Relaxed structures from a DFT study of OH adsorbed on Si-terminated CoSi2(111) precovered with 16.1 Si per nm²

They can include metastable forms and reference structures, such as a clean host or a free molecule. Learned potentials proposed many of the starting structures, and made any amorphous part.

A slab (Co36HOSi90), relaxed in rev-vdW-DF2 with the first 54 atoms held:
128
Lattice="11.3475 0 0 -5.6737 9.8272 0 0 0 27.5" pbc="T T F"
Si 0 2.184 6
Si 3.783 2.184 6
Si 7.565 2.184 6
Si -1.891 5.46 6
Si 1.891 5.46 6
Si 5.674 5.46 6
Si -3.782 8.735 6
Si 0 8.735 6
Si 3.783 8.735 6
Co 1.891 1.092 6.772
Co 5.674 1.092 6.772
Co 9.456 1.092 6.772
Co 0 4.368 6.772
Co 3.783 4.368 6.772
Co 7.565 4.368 6.772
Co -1.891 7.643 6.772
Co 1.891 7.643 6.772
Co 5.674 7.643 6.772
Si 0 0 7.544
Si 3.783 0 7.544
Si 7.565 0 7.544
Si -1.891 3.276 7.544
Si 1.891 3.276 7.544
Si 5.674 3.276 7.544
Si -3.783 6.552 7.544
Si 0 6.552 7.544
Si 3.783 6.552 7.544
Si 1.891 1.092 9.088
Si 5.674 1.092 9.088
Si 9.456 1.092 9.088
Si 0 4.368 9.088
Si 3.783 4.368 9.088
Si 7.565 4.368 9.088
Si -1.891 7.643 9.088
Si 1.891 7.643 9.088
Si 5.674 7.643 9.088
Co 0 0 9.861
Co 3.783 0 9.861
Co 7.565 0 9.861
Co -1.891 3.276 9.861
Co 1.891 3.276 9.861
Co 5.674 3.276 9.861
Co -3.783 6.552 9.861
Co 0 6.552 9.861
Co 3.783 6.552 9.861
Si 0 2.184 10.633
Si 3.783 2.184 10.633
Si 7.565 2.184 10.633
Si -1.891 5.46 10.633
Si 1.891 5.46 10.633
Si 5.674 5.46 10.633
Si -3.782 8.735 10.633
Si 0 8.735 10.633
Si 3.783 8.735 10.633
Si -1.857 3.257 12.185
Si 1.924 3.258 12.184
Si 5.704 3.258 12.182
Si -3.751 6.533 12.182
Si 0.034 6.533 12.184
Si 3.812 6.532 12.186
Si -5.641 9.809 12.184
Si -1.86 9.809 12.18
Si 1.923 9.806 12.183
Co 0.029 2.169 12.947
Co 3.81 2.169 12.948
Co 7.593 2.167 12.94
Co -1.861 5.443 12.944
Co 5.7 5.444 12.949
Co -3.755 8.719 12.948
Co 0.028 8.719 12.946
Co 1.916 5.443 12.956
Co 3.809 8.72 12.95
Si 1.918 1.077 13.706
Si 5.691 1.076 13.704
Si 9.478 1.075 13.708
Si 0.025 4.357 13.719
Si 3.803 4.354 13.715
Si 7.582 4.358 13.704
Si -1.869 7.636 13.706
Si 1.913 7.631 13.716
Si 5.696 7.631 13.711
Si 0.051 2.156 15.234
Si 3.806 2.17 15.25
Si 7.563 2.152 15.225
Si 5.693 5.449 15.25
Si -1.864 5.477 15.231
Si 0.024 8.721 15.248
Si 1.915 5.446 15.26
Si -3.758 8.722 15.25
Si 3.806 8.718 15.252
Co 1.916 1.078 16.055
Co 5.696 1.078 16.053
Co 9.478 1.083 16.063
Co 0.016 4.351 16.086
Co 3.805 4.353 16.06
Co 7.588 4.353 16.053
Co -1.867 7.632 16.055
Co 1.912 7.633 16.061
Co 5.696 7.632 16.054
Si -1.878 3.264 16.523
Si 1.915 3.26 16.794
Si 5.694 3.262 16.782
Si -3.762 6.542 16.781
Si 0.019 6.546 16.794
Si 3.803 6.541 16.784
Si -5.651 9.815 16.785
Si -1.87 9.816 16.779
Si 1.908 9.817 16.786
Si 1.924 1.077 18.378
Si 5.697 1.075 18.374
Si 9.486 1.068 18.385
Si 0.048 4.366 18.415
Si 3.817 4.356 18.385
Si 7.595 4.354 18.376
Si -1.861 7.635 18.378
Si 1.923 7.633 18.387
Si 5.704 7.628 18.379
Si -1.847 3.264 19.344
Si 1.943 3.257 19.424
Si 5.701 3.256 19.413
Si -3.753 6.544 19.408
Si 3.815 6.54 19.422
Si 0.033 6.56 19.426
Si -5.638 9.805 19.413
Si -1.862 9.814 19.421
Si 1.912 9.813 19.42
O -1.793 3.304 21.003
H 8.842 2.851 21.487

A slab (Co36HOSi90), relaxed in rev-vdW-DF2 with the first 54 atoms held:
128
Lattice="11.3475 0 0 -5.6737 9.8272 0 0 0 27.5" pbc="T T F"
Si 0 2.184 6
Si 3.783 2.184 6
Si 7.565 2.184 6
Si -1.891 5.46 6
Si 1.891 5.46 6
Si 5.674 5.46 6
Si -3.782 8.735 6
Si 0 8.735 6
Si 3.783 8.735 6
Co 1.891 1.092 6.772
Co 5.674 1.092 6.772
Co 9.456 1.092 6.772
Co 0 4.368 6.772
Co 3.783 4.368 6.772
Co 7.565 4.368 6.772
Co -1.891 7.643 6.772
Co 1.891 7.643 6.772
Co 5.674 7.643 6.772
Si 0 0 7.544
Si 3.783 0 7.544
Si 7.565 0 7.544
Si -1.891 3.276 7.544
Si 1.891 3.276 7.544
Si 5.674 3.276 7.544
Si -3.783 6.552 7.544
Si 0 6.552 7.544
Si 3.783 6.552 7.544
Si 1.891 1.092 9.088
Si 5.674 1.092 9.088
Si 9.456 1.092 9.088
Si 0 4.368 9.088
Si 3.783 4.368 9.088
Si 7.565 4.368 9.088
Si -1.891 7.643 9.088
Si 1.891 7.643 9.088
Si 5.674 7.643 9.088
Co 0 0 9.861
Co 3.783 0 9.861
Co 7.565 0 9.861
Co -1.891 3.276 9.861
Co 1.891 3.276 9.861
Co 5.674 3.276 9.861
Co -3.783 6.552 9.861
Co 0 6.552 9.861
Co 3.783 6.552 9.861
Si 0 2.184 10.633
Si 3.783 2.184 10.633
Si 7.565 2.184 10.633
Si -1.891 5.46 10.633
Si 1.891 5.46 10.633
Si 5.674 5.46 10.633
Si -3.782 8.735 10.633
Si 0 8.735 10.633
Si 3.783 8.735 10.633
Si 1.902 3.246 12.185
Si -1.866 3.256 12.184
Si 5.713 3.255 12.185
Si -3.755 6.533 12.18
Si 0.031 6.532 12.181
Si 3.815 6.545 12.186
Si -5.645 9.807 12.183
Si -1.862 9.812 12.181
Si 1.927 9.813 12.185
Co 3.804 2.173 12.933
Co -1.866 5.447 12.938
Co 1.92 5.438 12.93
Co 5.703 5.445 12.947
Co -3.754 8.719 12.939
Co 0.027 8.721 12.933
Co -0.004 2.152 12.975
Co 7.603 2.161 12.968
Co 3.811 8.737 12.968
Si 1.908 1.079 13.694
Si 5.689 1.081 13.697
Si 0.019 4.353 13.694
Si 3.805 4.356 13.703
Si 7.589 4.353 13.711
Si -1.868 7.633 13.703
Si 1.912 7.628 13.693
Si 5.697 7.635 13.708
Si 9.465 1.074 13.79
Si 3.803 2.181 15.226
Si 1.922 5.439 15.224
Si -1.865 5.451 15.235
Si 5.708 5.452 15.243
Si -3.753 8.723 15.234
Si 0.023 8.725 15.226
Si -0.017 2.149 15.278
Si 7.589 2.16 15.272
Si 3.797 8.729 15.272
Co 1.91 1.088 16.018
Co 5.676 1.08 16.023
Co 0.027 4.351 16.018
Co 3.813 4.362 16.049
Co 1.899 7.614 16.018
Co 5.699 7.637 16.049
Co 7.595 4.354 16.052
Co -1.865 7.633 16.053
Co 9.431 1.055 16.259
Si 1.92 3.272 16.743
Si -1.861 3.304 16.79
Si 5.696 3.272 16.754
Si -3.758 6.542 16.779
Si 0.011 6.529 16.757
Si 3.806 6.542 16.752
Si -5.619 9.807 16.786
Si -1.885 9.816 16.755
Si 1.851 9.782 16.827
Si 1.99 1.122 18.326
Si 5.659 1.116 18.32
Si 0.09 4.405 18.321
Si 1.918 7.584 18.314
Si 3.853 4.39 18.376
Si 7.627 4.37 18.374
Si -1.844 7.648 18.376
Si 5.729 7.663 18.371
Si 9.747 1.237 18.495
Si 0.234 0.011 19.435
Si 3.819 0.021 19.413
Si 1.962 3.299 19.392
Si 5.745 3.267 19.409
Si -1.747 3.437 19.439
Si 0.054 6.539 19.42
Si -3.733 6.558 19.414
Si 3.827 6.591 19.405
Si 1.331 9.482 19.669
O 8.582 0.558 19.761
H 8.983 0.622 20.654
